Relaxed crystal structures

Na4PbS4 (P-421c), relaxed in r2SCAN:
{"group": "P-42_1c", "cell": {"a": 7.881, "c": 7.014}, "sites": [["Na", "8e", 0.3047, 0.092, 0.4701], ["Pb", "2a", 0, 0, 0], ["S", "8e", 0.0993, 0.2477, 0.194]]}

Na2S (Amm2), relaxed in r2SCAN:
{"group": "Amm2", "cell": {"a": 4.24, "b": 29.203, "c": 7.146}, "sites": [["S", "2b", 0.5, 0, 0], ["S", "4d", 0, 0.0708, 0.4976], ["S", "4d", 0, 0.1443, -0.006], ["S", "4e", 0.5, 0.212, 0.4824], ["Na", "2a", 0, 0, 0.255], ["Na", "2b", 0.5, 0, 0.5854], ["Na", "4d", 0, 0.0558, 0.871], ["Na", "4e", 0.5, 0.0874, 0.2181], ["Na", "4d", 0, 0.1594, 0.3825], ["Na", "4e", 0.5, 0.1283, 0.7035], ["Na", "4d", 0, 0.2259, 0.7628], ["Na", "4e", 0.5, 0.1988, 0.0907]]}
